Relaxed crystal structures

MnS2O7 (C2), relaxed in r2SCAN+rVV10:
{"group": "C2", "cell": {"a": 6.731, "b": 8.143, "c": 4.723, "beta": 101.62}, "sites": [["Mn", "2b", 0, 0.377, 0.5], ["S", "4c", 0.1939, 0.0273, 0.9125], ["O", "2a", 0, 0.9338, 0], ["O", "4c", 0.3386, 0.0457, 0.1831], ["O", "4c", 0.1229, 0.1831, 0.7851], ["O", "4c", 0.2497, 0.9097, 0.7126]]}

Ni3Sb2S2 (C2/m), relaxed in r2SCAN+rVV10:
{"group": "C2/m", "cell": {"a": 10.866, "b": 7.828, "c": 7.908, "beta": 134.87}, "sites": [["Ni", "4e", 0.25, 0.25, 0], ["Ni", "4g", 0, 0.2843, 0], ["Ni", "4i", 0.2819, 0, 0.3055], ["Sb", "4i", 0.49, 0, 0.239], ["Sb", "4i", -0.0112, 0, 0.1956], ["S", "8j", 0.2812, 0.2789, 0.3022]]}

Ni3Sb2S2 (R-3m), relaxed in r2SCAN+rVV10:
{"group": "R-3m", "cell": {"a": 5.656, "c": 12.536}, "sites": [["Ni", "9d", 0.5, 0, 0.5], ["Sb", "3a", 0, 0, 0], ["Sb", "3b", 0, 0, 0.5], ["S", "6c", 0, 0, 0.2793]]}

Ni3SnSbS2 (R-3m), no spin, relaxed in r2SCAN+rVV10:
{"group": "R-3m", "cell": {"a": 5.578, "c": 12.764}, "sites": [["Ni", "9d", 0.5, 0, 0.5], ["Sb", "3a", 0, 0, 0], ["Sn", "3b", 0, 0, 0.5], ["S", "6c", 0, 0, 0.2793]]}

Fe4OS3 (P4mm), relaxed in r2SCAN+rVV10:
{"group": "P4mm", "cell": {"a": 5.32, "c": 4.912}, "sites": [["Fe", "4d", 0.246, 0.246, 0], ["O", "1a", 0, 0, 0.1431], ["S", "1b", 0.5, 0.5, 0.2585], ["S", "2c", 0.5, 0, 0.7318]]}

MnSbO4 (P-1), relaxed in PBE:
{"group": "P-1", "cell": {"a": 4.668, "b": 5.758, "c": 5.077, "alpha": 93.36, "beta": 93.1, "gamma": 87.12}, "sites": [["Mn", "2i", 0.5046, 0.6527, 0.2489], ["Sb", "2i", -0.0012, 0.1618, 0.2551], ["O", "2i", 0.2704, 0.3802, 0.4321], ["O", "2i", 0.2337, 0.8808, 0.4252], ["O", "2i", 0.7262, 0.3939, 0.0783], ["O", "2i", 0.7742, 0.8951, 0.069]]}

GeSb2O6 (P312), relaxed in PBE:
{"group": "P312", "cell": {"a": 5.19, "c": 4.936}, "sites": [["Ge", "1a", 0, 0, 0], ["Sb", "1c", "1/3", "2/3", 0], ["Sb", "1f", "2/3", "1/3", 0.5], ["O", "6l", 0.0276, 0.3218, 0.7809]]}

PtS2O7 (Pnc2), relaxed in r2SCAN+rVV10:
{"group": "Pnc2", "cell": {"a": 4.913, "b": 6.922, "c": 9.834}, "sites": [["Pt", "2a", 0, 0, 0.279], ["S", "4c", 1.003, 0.2073, 0.0119], ["O", "2a", 0, 0, 0.931], ["O", "4c", 0.8364, 0.1744, 0.1361], ["O", "4c", 0.833, 0.3278, 0.9217], ["O", "4c", 0.2783, 0.2612, 0.0308]]}
